Relaxed crystal structures

Hf3SnSi4O16 (P-4m2), relaxed in r2SCAN:
{"group": "P-4m2", "cell": {"a": 6.56, "c": 5.989}, "sites": [["Sn", "1a", 0, 0, 0], ["Hf", "1c", 0.5, 0.5, 0.5], ["Hf", "2g", 0, 0.5, 0.7478], ["Si", "1d", 0, 0, 0.5], ["Si", "1b", 0.5, 0.5, 0], ["Si", "2g", 0, 0.5, 0.2486], ["O", "4j", 0.3154, 0, 0.9338], ["O", "4j", 0.1855, 0, 0.3209], ["O", "4k", 0.1848, 0.5, 0.4283], ["O", "4k", 0.3154, 0.5, 0.8194]]}

ScTaSi2O8 (I-4m2), relaxed in r2SCAN0:
{"group": "I-4m2", "cell": {"a": 6.452, "c": 5.872}, "sites": [["Ta", "2a", 0, 0, 0], ["Sc", "2d", 0, 0.5, 0.75], ["Si", "2b", 0, 0, 0.5], ["Si", "2c", 0, 0.5, 0.25], ["O", "8i", 0.3072, 0, 0.9248], ["O", "8i", 0.1809, 0, 0.311]]}

ScNbSi2O8 (I-4m2), relaxed in r2SCAN:
{"group": "I-4m2", "cell": {"a": 6.491, "c": 5.913}, "sites": [["Nb", "2a", 0, 0, 0], ["Sc", "2d", 0, 0.5, 0.75], ["Si", "2b", 0, 0, 0.5], ["Si", "2c", 0, 0.5, 0.25], ["O", "8i", 0.3076, 0, 0.9254], ["O", "8i", 0.1816, 0, 0.3121]]}

ScZrNbSi3O12 (I41md), relaxed in r2SCAN0:
{"group": "I4_1md", "cell": {"a": 6.499, "c": 17.718}, "sites": [["Nb", "4a", 0, 0, 0.0014], ["Sc", "4a", 0, 0, 0.3349], ["Zr", "4a", 0, 0, 0.6639], ["Si", "4a", 0, 0, 0.1657], ["Si", "4a", 0, 0, 0.4999], ["Si", "4a", 0, 0, 0.8342], ["O", "8b", 0, 0.3097, 0.0251], ["O", "8b", 0, 0.1793, 0.8969], ["O", "8b", 0, 0.3213, 0.352], ["O", "8b", 0, 0.1943, 0.2232], ["O", "8b", 0, 0.3117, 0.6916], ["O", "8b", 0, 0.1851, 0.56]]}

Sc2TaNbSi4O16 (P-4m2), relaxed in r2SCAN:
{"group": "P-4m2", "cell": {"a": 6.488, "c": 5.911}, "sites": [["Nb", "1a", 0, 0, 0], ["Ta", "1c", 0.5, 0.5, 0.5], ["Sc", "2g", 0, 0.5, 0.7507], ["Si", "1d", 0, 0, 0.5], ["Si", "1b", 0.5, 0.5, 0], ["Si", "2g", 0, 0.5, 0.2505], ["O", "4j", 0.3077, 0, 0.9252], ["O", "4j", 0.1817, 0, 0.3121], ["O", "4k", 0.1929, 0.5, 0.4252], ["O", "4k", 0.3188, 0.5, 0.8113]]}

TiSi5O12 (P2), relaxed in r2SCAN:
{"group": "P2", "cell": {"a": 8.955, "b": 4.91, "c": 5.518, "beta": 89.16}, "sites": [["Ti", "1a", 0, 0.4557, 0], ["Si", "1c", 0.5, 0.9616, 0], ["Si", "2e", 0.253, 0.766, 0.6671], ["Si", "2e", 0.7224, 0.2649, 0.6597], ["O", "2e", 0.1414, 0.259, 0.1503], ["O", "2e", 0.0946, 0.6662, 0.779], ["O", "2e", 0.6236, 0.7668, 0.1217], ["O", "2e", 0.5725, 0.1556, 0.7925], ["O", "2e", 0.7662, 0.0726, 0.4321], ["O", "2e", 0.3046, 0.5691, 0.4448]]}

TiSi5O12 (C2), relaxed in r2SCAN:
{"group": "I2", "cell": {"a": 8.924, "b": 4.857, "c": 10.933, "beta": 89.55}, "sites": [["Ti", "2a", 0, 0.9272, 0], ["Si", "2b", 0.5, 0.0378, 0], ["Si", "4c", 0.7572, 0.255, 0.1681], ["Si", "4c", 0.7303, 0.7345, 0.833], ["O", "4c", 0.7227, 0.072, 0.2896], ["O", "4c", 0.7942, 0.9344, 0.7259], ["O", "4c", 0.9147, 0.1517, 0.111], ["O", "4c", 0.5772, 0.8474, 0.895], ["O", "4c", 0.6246, 0.2268, 0.0676], ["O", "4c", 0.8571, 0.7111, 0.9367]]}
